Relaxed structures: BaAs2B2O7

In BaAs2B2O7, a fraction x of the As atoms was replaced by Bi. Every composition used one cell of 12 atoms with 2 of these sites, and the atoms and the lattice relaxed.

BaAs2B2O7 (R32), relaxed in r2SCAN+D3(BJ)-ATM (our DFT code):
{"group": "R32", "cell": {"a": 4.926, "c": 21.78}, "sites": [["As", "6c", 0, 0, 0.2146], ["B", "6c", 0, 0, 0.4353], ["Ba", "3a", 0, 0, 0], ["O", "3b", 0, 0, 0.5], ["O", "18f", 0.015, 0.5428, 0.0747]]}

BaAs2B2O7 (R32), relaxed in MS-PBEl (VASP):
{"group": "R32", "cell": {"a": 4.964, "c": 22.432}, "sites": [["As", "6c", 0, 0, 0.2141], ["B", "6c", 0, 0, 0.4367], ["Ba", "3a", 0, 0, 0], ["O", "3b", 0, 0, 0.5], ["O", "18f", 0.0171, 0.558, 0.0763]]}

BaBiAsB2O7 (R3), relaxed in PBEsol (our DFT code):
{"group": "R3", "cell": {"a": 4.991, "c": 22.406}, "sites": [["As", "3a", 0, 0, 0.2151], ["B", "3a", 0, 0, 0.4312], ["B", "3a", 0, 0, 0.5626], ["Ba", "3a", 0, 0, 0.9988], ["Bi", "3a", 0, 0, 0.7966], ["O", "3a", 0, 0, 0.4991], ["O", "9b", 0.0375, 0.6205, 0.0756], ["O", "9b", 0.1329, 0.7815, 0.2566]]}

BaBiAsB2O7 (R3), relaxed in r2SCAN+D3(BJ)-ATM (our DFT code):
{"group": "R3", "cell": {"a": 5.006, "c": 22.255}, "sites": [["As", "3a", 0, 0, 0.2158], ["B", "3a", 0, 0, 0.4308], ["B", "3a", 0, 0, 0.5627], ["Ba", "3a", 0, 0, 0.9976], ["Bi", "3a", 0, 0, 0.7964], ["O", "3a", 0, 0, 0.4993], ["O", "9b", 0.0363, 0.6139, 0.0753], ["O", "9b", 0.1542, 0.8041, 0.2572]]}

BaBiAsB2O7 (R3), relaxed in MS-PBEl (VASP):
{"group": "R3", "cell": {"a": 5.051, "c": 22.822}, "sites": [["As", "3a", 0, 0, 0.2151], ["B", "3a", 0, 0, 0.4322], ["B", "3a", 0, 0, 0.5615], ["Ba", "3a", 0, 0, 0.9999], ["Bi", "3a", 0, 0, 0.7963], ["O", "3a", 0, 0, 0.4991], ["O", "9b", 0.0384, 0.6174, 0.0764], ["O", "9b", 0.1343, 0.7821, 0.2556]]}

BaBi2B2O7 (R32), unstable to distortion according to a learned potential, relaxed in r2SCAN (our DFT code):
{"group": "R32", "cell": {"a": 5.15, "c": 22.729}, "sites": [["B", "6c", 0, 0, 0.4339], ["Ba", "3a", 0, 0, 0], ["Bi", "6c", 0, 0, 0.2065], ["O", "3b", 0, 0, 0.5], ["O", "18f", 0.0418, 0.6119, 0.0771]]}

BaBi2B2O7 (R32), unstable to distortion according to a learned potential, relaxed in r2SCAN+D3(BJ)-ATM (our DFT code):
{"group": "R32", "cell": {"a": 5.138, "c": 22.62}, "sites": [["B", "6c", 0, 0, 0.4336], ["Ba", "3a", 0, 0, 0], ["Bi", "6c", 0, 0, 0.2063], ["O", "3b", 0, 0, 0.5], ["O", "18f", 0.0413, 0.6115, 0.0768]]}

BaBi2B2O7 (R32), unstable to distortion according to a learned potential, relaxed in MS-PBEl (VASP):
{"group": "R32", "cell": {"a": 5.188, "c": 23.019}, "sites": [["B", "6c", 0, 0, 0.4347], ["Ba", "3a", 0, 0, 0], ["Bi", "6c", 0, 0, 0.2064], ["O", "3b", 0, 0, 0.5], ["O", "18f", 0.0438, 0.6172, 0.0777]]}
